Relaxed point defects in BiAlO3 (R3c)

Each is one defect in a periodic cell, named by the atoms that it adds and removes. Nearby atoms may have rearranged, and its site needn't be the most stable one. Unless it was free, the lattice is the bulk crystal's, which may come from another functional.

One interstitial Ar atom (Al16ArBi16O48), loosely relaxed in r2SCAN:
81
Lattice="-5.3726 -9.3057 0 -10.7453 0 0 -5.3726 -3.1019 -8.905" pbc="T T T"
Al -18.817 -10.851 -8.281
Al -13.477 -10.87 -8.166
Al -10.736 -6.158 -8.188
Al -16.169 -6.19 -8.133
O -9.22 -6.802 -7.284
O -10.883 -4.543 -7.265
O -17.29 -11.427 -7.153
O -11.91 -11.371 -7.165
O -18.957 -9.329 -7.194
O -13.526 -9.217 -7.239
O -11.985 -7.134 -7.161
O -14.597 -6.796 -7.197
O -5.634 -4.571 -7.214
O -17.303 -7.181 -7.056
O -14.638 -2.491 -7.063
O -9.224 -2.484 -6.969
Bi -8.115 -4.493 -6.915
Bi -16.209 -9.259 -6.759
Bi -11.022 -9.212 -6.848
Bi -13.499 -4.554 -6.823
Al -8.079 -7.642 -6.052
Al -10.727 -3.093 -5.968
Al -5.444 -3.104 -5.964
Al -13.493 -7.718 -5.912
Bi -8.475 -10.498 -5.305
O -9.515 -8.51 -5.084
O -12.188 -4.008 -5.139
O -6.948 -3.716 -5.057
O -15.784 -10.762 -4.953
O -17.559 -8.807 -4.968
O -12.176 -8.732 -4.996
O -14.966 -8.348 -5.007
O -14.863 -4.091 -4.966
O -10.646 -10.844 -4.886
O -13.227 -6.248 -4.877
O -7.847 -6.244 -4.852
O -9.533 -4.092 -4.868
Bi -5.471 -6.182 -4.65
Bi -13.536 -10.847 -4.591
Bi -10.917 -6.048 -4.605
Al -8.019 -4.682 -3.791
Al -10.758 -9.285 -3.671
Al -16.114 -9.223 -3.687
Al -13.538 -4.726 -3.719
Ar -12.257 -2.242 -3.479
O -5.632 -7.556 -2.928
O -10.85 -7.635 -2.845
O -11.93 -5.262 -2.763
O -6.489 -5.169 -2.808
O -8.166 -2.983 -2.791
O -14.643 -9.855 -2.696
O -9.206 -9.889 -2.684
O -14.651 -5.819 -2.74
O -11.984 -10.128 -2.568
O -9.273 -5.464 -2.588
Bi -8.003 -7.827 -2.465
Bi -13.44 -7.71 -2.408
O -3.234 -3.466 -2.378
Bi -5.429 -3.055 -2.354
O -6.622 -9.607 -2.18
Bi -10.312 -3.488 -2.204
Al -5.375 -6.215 -1.571
Al -10.69 -6.339 -1.471
Al -8.05 -1.496 -1.466
Al -2.754 -1.457 -1.376
O -14.853 -7.293 -0.603
O -12.216 -6.964 -0.612
O -6.827 -6.989 -0.613
O -9.455 -7.311 -0.495
O -5.164 -4.646 -0.536
O -12.248 -2.609 -0.488
O -6.819 -2.566 -0.478
O -9.516 -2.264 -0.496
O -4.26 -2.139 -0.524
O -10.518 -4.743 -0.39
Bi -2.798 -4.483 -0.369
O -13.211 -9.367 -0.326
Bi -10.881 -9.317 -0.16
Bi -5.528 -9.241 -0.208
O -2.518 -0.151 -0.087
Bi -8.055 -4.573 -0.028

One interstitial Ar atom (Al16ArBi16O48, charge +2), loosely relaxed in r2SCAN:
81
Lattice="-5.3726 -9.3057 0 -10.7453 0 0 -5.3726 -3.1019 -8.905" pbc="T T T"
Al -13.32 -10.8 -8.285
Al -18.856 -10.864 -8.16
Al -16.077 -6.274 -8.115
Al -10.756 -6.181 -8.09
O -14.803 -11.526 -7.503
O -13.581 -9.249 -7.263
O -11.933 -11.491 -7.208
O -17.377 -11.35 -7.242
O -8.327 -9.223 -7.235
O -14.638 -6.872 -7.152
O -11.115 -4.506 -7.224
O -11.959 -7.178 -7.085
O -17.42 -7.133 -7.133
O -9.265 -6.758 -7.086
O -16.25 -4.644 -7.134
O -14.712 -2.542 -7.117
Bi -10.737 -9.424 -6.767
Bi -7.798 -4.917 -6.823
Bi -16.152 -9.324 -6.727
Bi -13.586 -4.699 -6.731
O -9.219 -3.022 -6.333
Al -11.101 -3.009 -6.055
Al -13.487 -7.843 -6.023
Al -8.078 -7.771 -5.884
Al -5.394 -3.14 -5.853
O -16.049 -10.845 -4.975
O -17.559 -8.774 -4.963
O -12.14 -8.69 -4.954
O -14.91 -8.481 -4.978
O -9.545 -8.483 -4.958
O -12.391 -3.696 -4.999
O -10.621 -10.845 -4.93
O -13.304 -6.237 -4.942
O -7.793 -6.156 -4.886
O -14.896 -4.145 -4.867
O -6.93 -3.751 -4.94
Bi -11.08 -6.701 -4.74
Bi -15.923 -6.302 -4.471
Ar -9.843 -4.291 -4.477
Bi -8.016 -1.608 -4.459
Bi -8.049 -10.837 -4.444
Al -16.122 -9.357 -3.699
Al -10.728 -9.418 -3.658
Al -13.367 -4.664 -3.641
Al -7.745 -4.768 -3.525
O -10.948 -7.748 -2.772
O -11.824 -5.262 -2.787
O -8.196 -3.1 -2.755
O -14.676 -10.043 -2.709
O -9.279 -9.972 -2.668
O -16.268 -7.745 -2.74
O -14.549 -5.741 -2.658
O -6.285 -5.243 -2.691
O -12.041 -1.008 -2.716
O -6.657 -0.98 -2.683
O -2.853 -3.084 -2.645
O -9 -5.651 -2.471
Bi -13.463 -7.821 -2.251
Bi -8.082 -7.741 -2.319
Bi -5.276 -3.11 -2.207
Bi -10.836 -3.014 -2.137
Al -10.718 -6.197 -1.553
Al -5.304 -6.229 -1.453
Al -8.053 -1.618 -1.462
Al -2.69 -1.519 -1.416
O -9.486 -7.26 -0.592
O -12.301 -6.818 -0.588
O -6.851 -6.776 -0.574
O -13.246 -9.321 -0.467
O -7.744 -9.243 -0.507
O -14.883 -7.274 -0.463
O -10.529 -4.652 -0.451
O -5.028 -4.626 -0.453
O -6.746 -2.595 -0.512
O -9.51 -2.244 -0.451
O -12.135 -2.487 -0.422
O -4.174 -2.098 -0.417
Bi -10.852 -9.364 -0.196
Bi -8.131 -4.687 -0.157
Bi -13.441 -4.716 -0.062
Bi -10.73 -0.026 -0.037

One interstitial Ar atom (Al16ArBi16O48, charge +4), loosely relaxed in r2SCAN:
81
Lattice="-5.3726 -9.3057 0 -10.7453 0 0 -5.3726 -3.1019 -8.905" pbc="T T T"
Al -13.288 -10.802 -8.305
Al -18.853 -10.865 -8.16
Al -16.066 -6.298 -8.135
Al -10.768 -6.182 -8.11
O -14.734 -11.676 -7.6
O -17.34 -11.333 -7.267
O -13.637 -9.291 -7.257
O -8.314 -9.198 -7.255
O -11.917 -11.496 -7.223
O -16.295 -4.652 -7.17
O -11.169 -4.523 -7.218
O -11.915 -7.232 -7.069
O -17.417 -7.09 -7.098
O -14.625 -6.868 -7.146
O -9.257 -6.69 -7.066
O -14.696 -2.543 -7.094
Bi -10.735 -9.446 -6.794
Bi -7.738 -5.02 -6.777
Bi -16.132 -9.333 -6.744
Bi -13.6 -4.719 -6.732
O -9.185 -3.105 -6.45
Al -11.13 -3.038 -6.074
Al -13.485 -7.865 -6.027
Al -8.063 -7.825 -5.885
Al -5.396 -3.141 -5.864
O -15.931 -10.9 -5.044
O -17.537 -8.837 -4.978
O -12.14 -8.715 -4.954
O -14.903 -8.493 -4.971
O -9.548 -8.496 -4.982
O -6.94 -3.809 -4.99
O -12.405 -3.678 -4.988
O -10.626 -10.877 -4.895
O -13.283 -6.24 -4.947
O -7.79 -6.207 -4.857
O -14.909 -4.169 -4.883
Bi -11.061 -6.71 -4.809
Bi -15.904 -6.324 -4.465
Ar -9.823 -4.288 -4.494
Bi -2.745 -1.561 -4.457
Bi -8.009 -1.583 -4.445
Al -16.12 -9.38 -3.711
Al -10.737 -9.403 -3.664
Al -13.378 -4.672 -3.651
Al -7.738 -4.777 -3.519
O -10.961 -7.72 -2.795
O -8.145 -3.104 -2.766
O -12.031 -1.065 -2.751
O -14.67 -10.068 -2.723
O -9.269 -9.931 -2.672
O -16.275 -7.777 -2.731
O -14.538 -5.764 -2.652
O -11.844 -5.208 -2.741
O -6.272 -5.248 -2.692
O -2.915 -3.082 -2.657
O -6.652 -0.953 -2.652
O -8.996 -5.625 -2.434
Bi -13.474 -7.839 -2.273
Bi -8.095 -7.75 -2.339
Bi -5.308 -3.123 -2.216
Bi -10.869 -3.042 -2.162
Al -10.735 -6.214 -1.56
Al -5.304 -6.235 -1.45
Al -8.071 -1.646 -1.456
Al -2.709 -1.531 -1.426
O -9.49 -7.296 -0.61
O -12.32 -6.836 -0.609
O -6.855 -6.754 -0.572
O -13.269 -9.348 -0.454
O -7.698 -9.245 -0.547
O -14.894 -7.281 -0.451
O -4.997 -4.617 -0.453
O -6.77 -2.624 -0.499
O -9.531 -2.28 -0.465
O -10.544 -4.695 -0.412
O -12.17 -2.525 -0.438
O -4.211 -2.053 -0.426
Bi -10.905 -9.38 -0.257
Bi -8.165 -4.714 -0.198
Bi -16.079 -9.326 -0.068
Bi -13.424 -4.756 -0.142

One interstitial Ar atom (Al16ArBi16O48, charge -2), loosely relaxed in r2SCAN:
81
Lattice="-5.3726 -9.3057 0 -10.7453 0 0 -5.3726 -3.1019 -8.905" pbc="T T T"
Al -18.786 -10.844 -8.302
Al -13.506 -10.881 -8.211
Al -10.735 -6.163 -8.173
Al -16.135 -6.192 -8.121
O -13.728 -9.196 -7.25
O -10.863 -4.482 -7.323
O -5.678 -4.528 -7.266
Bi -10.932 -9.287 -7.191
O -18.708 -9.173 -7.238
O -17.291 -11.407 -7.135
O -11.892 -11.3 -7.148
O -9.314 -6.753 -7.083
O -14.609 -6.666 -7.068
Bi -13.362 -4.681 -7.093
O -14.639 -2.626 -7.084
Bi -8.111 -4.555 -6.993
O -9.156 -2.514 -6.961
O -17.261 -7.015 -6.903
O -12.008 -6.833 -6.865
Bi -16.269 -9.325 -6.795
Al -8.066 -7.592 -6.02
Al -10.71 -3.114 -6.025
Al -13.466 -7.741 -5.928
Al -5.411 -3.207 -5.926
Bi -8.813 -10.374 -5.501
O -12.186 -4.248 -5.2
O -6.973 -3.787 -5.106
O -15.728 -10.752 -5.017
O -12.186 -8.831 -4.976
O -14.956 -8.339 -4.994
O -17.53 -8.706 -4.852
O -14.9 -4.215 -4.899
O -9.557 -4.124 -4.877
O -9.454 -8.316 -4.772
Bi -16.212 -6.303 -4.786
O -7.824 -6.243 -4.751
Bi -10.915 -6.12 -4.845
Bi -13.459 -10.906 -4.734
O -5.382 -1.769 -4.584
O -13.237 -6.444 -4.548
Ar -12.353 -2.233 -3.869
Al -8.019 -4.681 -3.752
Al -16.041 -9.259 -3.691
Al -10.812 -9.264 -3.667
Al -13.515 -4.73 -3.741
O -16.226 -7.577 -2.836
O -11.024 -7.623 -2.788
O -8.138 -2.985 -2.81
O -14.596 -9.91 -2.736
Bi -7.962 -7.954 -2.735
O -6.47 -5.153 -2.741
O -9.264 -9.816 -2.555
Bi -13.375 -7.705 -2.588
O -11.934 -5.123 -2.62
O -9.248 -5.413 -2.464
O -11.934 -10.114 -2.447
O -14.515 -5.712 -2.438
O -3.177 -3.309 -2.4
Bi -5.443 -3.056 -2.417
O -6.587 -9.754 -2.273
Bi -10.417 -3.404 -2.239
Al -10.723 -6.289 -1.489
Al -5.383 -6.208 -1.546
Al -8.061 -1.5 -1.495
Al -2.718 -1.526 -1.415
O -6.96 -6.895 -0.654
O -12.306 -6.87 -0.639
Bi -13.515 -4.621 -0.591
O -5.148 -4.581 -0.473
O -12.19 -2.62 -0.511
O -9.555 -2.161 -0.49
O -4.236 -2.099 -0.474
O -9.56 -7.29 -0.443
O -6.866 -2.547 -0.409
Bi -10.829 -9.365 -0.35
O -13.235 -9.34 -0.337
O -4.272 -7.153 -0.268
O -10.487 -4.682 -0.333
Bi -16.219 -9.328 -0.229
Bi -8.035 -4.839 -0.197
O -2.458 -0.152 -0.121

One interstitial Ar atom (Al16ArBi16O48, charge -1, atomic moments summing to 0.8 μB), relaxed in r2SCAN:
81
Lattice="-5.3726 -9.3057 0 -10.7453 0 0 -5.3726 -3.1019 -8.905" pbc="T T T"
Al -18.82 -10.824 -8.266
Al -13.498 -10.887 -8.194
Al -10.723 -6.153 -8.174
Al -16.145 -6.206 -8.128
Bi -10.867 -9.289 -7.384
O -10.985 -4.496 -7.327
O -5.591 -4.541 -7.266
O -11.906 -11.345 -7.164
O -13.683 -9.267 -7.158
O -8.238 -9.232 -7.155
O -14.553 -6.736 -7.167
O -17.354 -11.387 -7.056
Bi -13.441 -4.546 -7.052
O -9.338 -6.643 -7
Bi -8.061 -4.558 -7.017
O -9.215 -2.564 -7.046
O -14.656 -2.468 -6.993
O -17.294 -7.044 -6.926
O -11.958 -6.994 -6.871
Bi -16.208 -9.29 -6.787
Al -10.716 -3.109 -6.051
Al -8.107 -7.631 -6.026
Al -5.412 -3.134 -5.951
Al -13.47 -7.754 -5.896
Bi -8.576 -10.438 -5.27
O -12.199 -4.228 -5.184
O -15.686 -10.718 -5.077
O -6.925 -3.835 -5.105
O -9.571 -8.471 -4.959
O -15.034 -8.285 -5.033
O -17.576 -8.807 -4.925
Bi -10.859 -6.106 -4.929
O -14.886 -4.152 -4.916
O -9.546 -4.14 -4.928
Bi -13.463 -10.874 -4.761
O -12.359 -8.815 -4.751
Bi -5.516 -6.215 -4.767
O -7.844 -6.307 -4.717
O -5.344 -1.675 -4.669
O -13.264 -6.412 -4.585
Al -13.524 -4.719 -3.766
Al -8.014 -4.692 -3.77
Al -10.809 -9.269 -3.696
Al -16.069 -9.213 -3.707
Ar -12.114 -2.308 -3.723
O -5.529 -7.536 -2.891
O -14.59 -9.883 -2.765
O -10.996 -7.626 -2.791
O -8.104 -2.983 -2.828
Bi -13.317 -7.706 -2.688
O -6.469 -5.147 -2.741
O -9.242 -9.825 -2.619
O -12 -5.129 -2.559
Bi -7.975 -7.857 -2.539
O -14.539 -5.681 -2.462
O -9.268 -5.461 -2.529
Bi -5.452 -3.016 -2.453
O -11.904 -10.128 -2.39
O -3.186 -3.264 -2.435
O -6.6 -9.685 -2.288
Bi -10.288 -3.491 -2.188
Al -5.362 -6.195 -1.577
Al -10.716 -6.311 -1.471
Al -8.064 -1.487 -1.49
Al -2.746 -1.523 -1.437
Bi -13.387 -4.631 -0.696
O -6.891 -6.956 -0.631
O -12.284 -6.899 -0.579
O -9.501 -7.311 -0.495
O -12.199 -2.59 -0.515
O -9.533 -2.187 -0.503
O -4.276 -2.082 -0.488
O -5.152 -4.641 -0.374
O -6.879 -2.609 -0.409
O -13.255 -9.38 -0.252
Bi -10.844 -9.343 -0.324
Bi -5.511 -9.342 -0.282
O -4.293 -7.178 -0.293
O -10.561 -4.715 -0.326
O -2.466 -0.151 -0.16
Bi -7.975 -4.664 -0.054

One interstitial Ar atom (Al16ArBi16O48, charge +1, atomic moments summing to 0.9 μB), loosely relaxed in r2SCAN:
81
Lattice="-5.3726 -9.3057 0 -10.7453 0 0 -5.3726 -3.1019 -8.905" pbc="T T T"
Bi -18.629 -7.881 -8.876
Al -18.811 -10.945 -8.194
Al -13.403 -10.866 -8.215
Al -16.098 -6.224 -8.19
Al -10.752 -6.145 -7.995
O -11.836 -11.439 -7.365
O -5.61 -4.648 -7.273
O -14.626 -2.742 -7.303
O -17.248 -11.42 -7.241
O -13.611 -9.257 -7.241
O -8.319 -9.317 -7.221
O -17.395 -7.231 -7.202
O -12.106 -7.069 -7.189
O -14.684 -6.873 -7.158
O -10.966 -4.54 -7.213
O -9.267 -2.532 -7.176
O -9.301 -6.841 -7.095
Bi -16.1 -9.307 -6.762
Bi -10.746 -9.242 -6.839
Bi -13.478 -4.701 -6.755
Bi -8.097 -4.624 -6.833
Al -5.356 -3.118 -6.133
Al -10.775 -3.111 -5.963
Al -13.427 -7.729 -5.93
Al -8.09 -7.721 -5.895
O -10.296 -10.728 -5.362
O -6.942 -3.759 -5.234
O -15.931 -10.845 -4.966
O -17.536 -8.767 -5.018
O -12.109 -8.707 -5.04
O -14.873 -8.499 -4.974
O -14.892 -4.146 -5.026
O -9.509 -4.123 -5.001
O -12.288 -3.722 -5.034
O -9.533 -8.304 -4.915
O -13.244 -6.188 -4.901
O -7.775 -6.158 -4.941
Bi -8.105 -10.797 -4.566
Bi -13.685 -10.652 -4.567
Bi -10.728 -6.128 -4.534
Bi -5.451 -6.111 -4.539
Al -13.385 -4.681 -3.767
Al -8.063 -4.578 -3.771
Al -16.216 -9.268 -3.706
Al -10.76 -9.134 -3.738
Ar -5.872 -2.474 -3.592
O -9.328 -9.917 -2.786
O -5.664 -7.673 -2.806
O -10.957 -7.59 -2.755
O -11.889 -5.172 -2.763
O -6.504 -5.139 -2.792
O -2.904 -3.058 -2.788
O -8.323 -2.961 -2.845
O -12.073 -0.974 -2.762
O -14.758 -9.886 -2.707
O -12.238 -9.844 -2.748
O -9.288 -5.595 -2.749
O -14.691 -5.592 -2.648
Bi -13.36 -7.926 -2.336
Bi -8.163 -7.741 -2.327
Bi -10.721 -3.078 -2.312
Bi -4.858 -3.698 -1.819
Al -10.757 -6.17 -1.51
Al -7.954 -1.611 -1.504
Al -2.653 -1.533 -1.507
Al -5.388 -6.469 -1.436
O -6.977 -6.834 -0.623
O -6.612 -2.641 -0.615
O -12.081 -2.525 -0.574
O -13.106 -9.318 -0.495
O -7.891 -9.278 -0.544
O -14.884 -7.417 -0.524
O -9.533 -7.21 -0.527
O -12.279 -6.791 -0.533
O -10.552 -4.624 -0.505
O -9.423 -2.247 -0.509
O -4.041 -2.255 -0.394
O -5.161 -4.993 -0.227
Bi -10.735 -0.115 -0.164
Bi -10.713 -9.281 -0.083
Bi -8.071 -4.624 -0.051

One interstitial Ar atom (Al16ArBi16O48, charge +3, atomic moments summing to 0.9 μB), loosely relaxed in r2SCAN:
81
Lattice="-5.3726 -9.3057 0 -10.7453 0 0 -5.3726 -3.1019 -8.905" pbc="T T T"
Al -13.285 -10.783 -8.304
Al -18.856 -10.86 -8.154
Al -16.075 -6.28 -8.125
Al -10.76 -6.175 -8.089
O -14.751 -11.588 -7.565
O -17.355 -11.337 -7.261
O -13.601 -9.263 -7.263
O -11.916 -11.474 -7.213
O -8.318 -9.214 -7.231
O -11.12 -4.5 -7.212
O -11.945 -7.19 -7.067
O -17.425 -7.105 -7.116
O -14.643 -6.873 -7.142
O -9.261 -6.739 -7.079
O -16.287 -4.646 -7.141
O -14.704 -2.553 -7.107
Bi -10.741 -9.413 -6.768
Bi -7.763 -4.969 -6.795
Bi -16.158 -9.306 -6.723
Bi -13.6 -4.716 -6.728
O -9.22 -2.986 -6.403
Al -11.148 -3.02 -6.059
Al -13.487 -7.85 -6.021
Al -8.078 -7.793 -5.879
Al -5.398 -3.131 -5.852
O -16.012 -10.875 -5.008
O -17.544 -8.796 -4.968
O -14.906 -8.495 -4.975
O -9.543 -8.478 -4.953
O -12.409 -3.696 -4.99
O -10.624 -10.847 -4.912
O -12.138 -8.695 -4.947
O -13.302 -6.243 -4.93
O -7.785 -6.17 -4.875
O -14.908 -4.154 -4.872
O -6.939 -3.756 -4.95
Bi -11.077 -6.687 -4.749
Bi -15.918 -6.306 -4.464
Ar -9.823 -4.266 -4.504
Bi -8.086 -10.85 -4.436
Bi -7.98 -1.58 -4.423
Al -16.116 -9.362 -3.695
Al -10.723 -9.399 -3.655
Al -13.373 -4.665 -3.639
Al -7.739 -4.758 -3.517
O -10.946 -7.731 -2.774
O -11.825 -5.236 -2.774
O -14.671 -10.054 -2.71
O -9.274 -9.952 -2.662
O -16.254 -7.754 -2.733
O -6.278 -5.245 -2.692
O -8.169 -3.097 -2.737
O -12.033 -1.025 -2.725
O -6.65 -0.958 -2.663
O -14.543 -5.739 -2.642
O -2.874 -3.08 -2.647
O -9.003 -5.63 -2.47
Bi -13.474 -7.813 -2.256
Bi -8.097 -7.727 -2.329
Bi -5.286 -3.114 -2.202
Bi -10.853 -3.024 -2.146
Al -10.725 -6.2 -1.551
Al -5.303 -6.228 -1.45
Al -8.066 -1.63 -1.447
Al -2.698 -1.519 -1.41
O -9.474 -7.26 -0.604
O -12.31 -6.817 -0.594
O -6.846 -6.761 -0.578
O -13.252 -9.328 -0.458
O -7.721 -9.244 -0.509
O -14.887 -7.274 -0.45
O -6.749 -2.582 -0.492
O -10.531 -4.663 -0.434
O -5.023 -4.62 -0.448
O -12.152 -2.504 -0.425
O -9.523 -2.249 -0.443
O -4.188 -2.083 -0.419
Bi -8.152 -4.695 -0.177
Bi -5.533 -0.082 -0.233
Bi -13.446 -4.728 -0.087
Bi -10.717 -0.019 -0.044
